Relaxed structures from a DFT study of these cases:
- Hf(NO3)4 adsorbed on methylated amorphous SiO2 (a model of SiOCH), with 2.8 Si-CH3 and 1.4 OH per nm²
- the reaction O-H* + Hf(NO3)4 → O-Hf(NO3)3* + HNO3 on methylated amorphous SiO2 (a model of SiOCH), with 2.8 Si-CH3 and 1.4 OH per nm²

They can include metastable forms and reference structures, such as a clean host or a free molecule. Learned potentials proposed many of the starting structures, and made any amorphous part.

A slab (C4H19HfN3O65Si29), relaxed in r2SCAN+rVV10 with the first 34 atoms held:
121
Lattice="12.0481 0 0 -0.1842 12.0409 0 0 0 32.5" pbc="T T F"
H 6.495 8.504 6
H 1.397 2.37 6.221
H 5.891 4.253 6.189
H 11.44 11.547 6.236
O 0.269 11.59 6.618
O 0.771 2.226 6.933
O 8.161 3.645 7.092
H 10.634 4.226 7.212
Si 6.606 3.958 7.436
Si 6.571 8.685 7.449
Si 0.771 0.764 7.654
O 7.192 10.182 7.744
H 2.94 4.14 7.884
Si 9.444 3.98 8.027
O 5.941 2.668 8.148
O 7.549 7.546 8.092
O 5.076 8.57 8.086
O 2.237 0.405 8.21
O 6.488 5.182 8.481
O 9.145 0.083 8.704
O 11.695 0.874 8.784
O 9.067 5.368 8.81
O 3.884 10.753 8.875
O 9.703 2.679 8.951
Si 7.654 6.183 8.968
Si 7.948 10.878 9.001
Si 3.326 0.06 9.347
Si 10.2 1.178 9.301
Si 4.285 9.267 9.312
O 8.806 9.659 9.647
O 2.968 8.441 9.835
O 6.863 11.426 10.101
O 5.329 9.28 10.562
O 2.308 11.819 10.685
Si 3.016 4.297 9.331
O 3.005 5.892 9.465
O 4.471 1.165 9.662
Si 5.365 2.515 9.668
O 4.387 3.75 9.988
O 1.811 3.589 10.157
O 7.315 6.46 10.518
Si 2.852 7.022 10.579
O 6.537 2.624 10.805
O 10.329 1.092 10.904
Si 9.205 9.485 11.214
O 1.413 6.788 11.294
O 11.734 3.265 11.543
O 10.679 10.042 11.496
O 4.145 7.025 11.572
Si 1.307 3.313 11.673
O 9.029 7.97 11.716
Si 7.091 11.468 11.716
Si 10.466 2.346 11.918
O 9.036 3.161 11.864
Si 4.979 8.392 11.916
Si 7.576 2.413 12.033
Si 7.688 7.089 11.952
Si 2.015 0.286 12.137
O 7.936 0.848 12.064
O 8.175 10.352 12.096
O 1.965 1.923 12.23
O 0.325 11.828 12.365
O 6.421 7.96 12.513
O 1.694 4.571 12.651
O 5.863 11.27 12.745
Si 1.164 6.121 12.76
Si 11.43 10.608 12.808
O 3.997 9.224 12.885
O 8.02 5.963 13.036
O 2.77 11.587 13.222
O 0.244 9.352 13.333
O 10.751 1.835 13.413
O 11.704 6.114 13.364
O 7.061 2.765 13.53
H 9.203 3.884 13.748
O 1.931 7.178 13.743
O 10.396 11.26 13.901
Si 3.365 10.267 13.956
Si 1.13 8.473 14.374
Si 5.96 11.252 14.412
Si 10.288 0.721 14.484
O 9.15 4.264 14.635
Si 8.502 5.768 14.583
H 7.055 9.125 14.72
H 8.276 10.389 14.716
O 8.753 1.03 14.842
O 6.208 0.735 14.928
Si 7.349 1.881 14.908
Si 11.312 6.456 14.948
O 2.268 9.5 14.882
O 9.722 6.787 14.971
O 4.531 10.712 14.956
C 7.273 10.141 15.052
H 6.219 5.49 15.422
O 0.075 7.818 15.408
O 3.402 2.455 15.461
O 2.074 0.731 15.692
H 11.423 4.129 15.713
C 7.096 6.063 15.725
H 6.829 7.121 15.7
O 11.18 0.927 15.823
N 2.501 1.906 15.997
C 11.841 5.078 16.047
H 0.884 5.006 16.052
H 7.25 10.156 16.145
C 7.194 2.786 16.494
H 6.282 3.382 16.523
H 8.046 3.424 16.71
H 7.34 5.81 16.757
O 0.393 10.663 16.936
O 1.812 2.437 16.974
H 11.524 5.253 17.078
Hf 0.448 0.771 17.191
H 7.113 2.029 17.279
N 1.366 10.497 17.781
O 1.854 9.447 18.02
O 1.733 11.611 18.332
O 11.819 2.15 18.716
O 11.083 0.129 18.77
N 11.033 1.296 19.313
O 10.356 1.575 20.243

A slab (C4H20HfN4O68Si29), relaxed in r2SCAN+rVV10 with the first 34 atoms held:
126
Lattice="12.0481 0 0 -0.1842 12.0409 0 0 0 32.5" pbc="T T F"
H 6.495 8.504 6
H 1.397 2.37 6.221
H 5.891 4.253 6.189
H 11.44 11.547 6.236
O 0.269 11.591 6.618
O 0.771 2.226 6.933
O 8.161 3.645 7.092
H 10.633 4.226 7.212
Si 6.606 3.958 7.436
Si 6.571 8.685 7.449
Si 0.771 0.764 7.654
O 7.192 10.182 7.744
H 2.94 4.14 7.884
Si 9.444 3.98 8.027
O 5.941 2.668 8.148
O 7.549 7.546 8.092
O 5.076 8.57 8.086
O 2.237 0.405 8.21
O 6.488 5.182 8.481
O 9.145 0.083 8.704
O 11.695 0.874 8.784
O 9.067 5.368 8.81
O 3.884 10.753 8.875
O 9.703 2.679 8.951
Si 7.654 6.183 8.968
Si 7.948 10.878 9.001
Si 3.326 0.06 9.347
Si 10.2 1.178 9.301
Si 4.285 9.267 9.312
O 8.806 9.659 9.647
O 2.968 8.441 9.835
O 6.863 11.426 10.101
O 5.329 9.28 10.562
O 2.308 11.819 10.685
Si 3.016 4.303 9.33
O 3.006 5.896 9.474
O 4.471 1.165 9.661
Si 5.364 2.515 9.669
O 4.385 3.749 9.988
O 1.801 3.599 10.141
O 7.312 6.459 10.519
Si 2.845 7.027 10.587
O 6.529 2.617 10.815
O 10.331 1.097 10.902
Si 9.202 9.48 11.213
O 1.404 6.801 11.302
O 11.726 3.291 11.531
O 10.681 10.03 11.486
O 4.133 7.035 11.586
Si 1.302 3.327 11.66
O 9.022 7.968 11.718
Si 7.094 11.47 11.716
Si 10.464 2.366 11.896
O 9.03 3.168 11.852
Si 4.971 8.402 11.919
Si 7.576 2.411 12.039
Si 7.678 7.088 11.955
Si 2.006 0.296 12.132
O 7.948 0.847 12.068
O 8.179 10.354 12.096
O 1.951 1.927 12.191
O 0.319 11.823 12.36
O 6.412 7.963 12.513
O 1.702 4.58 12.634
O 5.866 11.277 12.745
Si 1.167 6.123 12.768
Si 11.434 10.593 12.796
O 3.985 9.257 12.867
O 8.011 5.967 13.043
O 0.245 9.343 13.328
O 2.743 11.627 13.259
O 10.758 1.834 13.384
O 11.713 6.101 13.388
O 7.085 2.758 13.544
H 9.203 3.9 13.735
O 1.935 7.182 13.748
O 10.386 11.245 13.885
Si 3.359 10.287 13.954
Si 10.292 0.71 14.434
Si 1.135 8.476 14.378
Si 5.97 11.245 14.414
O 9.169 4.273 14.625
Si 8.504 5.772 14.588
H 7.06 9.107 14.655
H 8.275 10.374 14.762
O 6.25 0.724 14.935
O 8.799 1.047 14.874
Si 7.375 1.883 14.93
O 2.267 9.511 14.874
O 4.528 10.732 14.949
Si 11.31 6.462 14.965
O 9.721 6.798 14.97
C 7.261 10.107 15.044
O 1.333 2.219 15.163
H 0.143 1.527 15.382
H 6.23 5.47 15.439
O 0.076 7.826 15.412
O 11.346 0.966 15.699
C 7.102 6.053 15.736
H 6.824 7.109 15.71
H 11.369 4.165 15.837
H 0.862 5.02 16.1
C 11.821 5.116 16.114
H 7.199 10.073 16.134
N 1.936 2.239 16.268
O 2.959 2.828 16.449
C 7.22 2.781 16.515
H 6.294 3.355 16.559
H 8.063 3.431 16.729
H 7.353 5.805 16.768
O 0.212 10.585 16.864
H 11.523 5.363 17.136
O 9.596 11.552 17.163
O 1.397 1.576 17.264
H 7.165 2.018 17.295
Hf 11.722 0.409 17.715
N 1.062 10.343 17.827
O 1.734 9.371 17.875
O 10.442 2.105 18.216
N 9.411 10.972 18.302
O 8.467 10.302 18.558
O 1.068 11.28 18.71
O 10.374 11.214 19.128
N 11.041 2.362 19.347
O 11.993 1.534 19.593
O 10.735 3.262 20.054
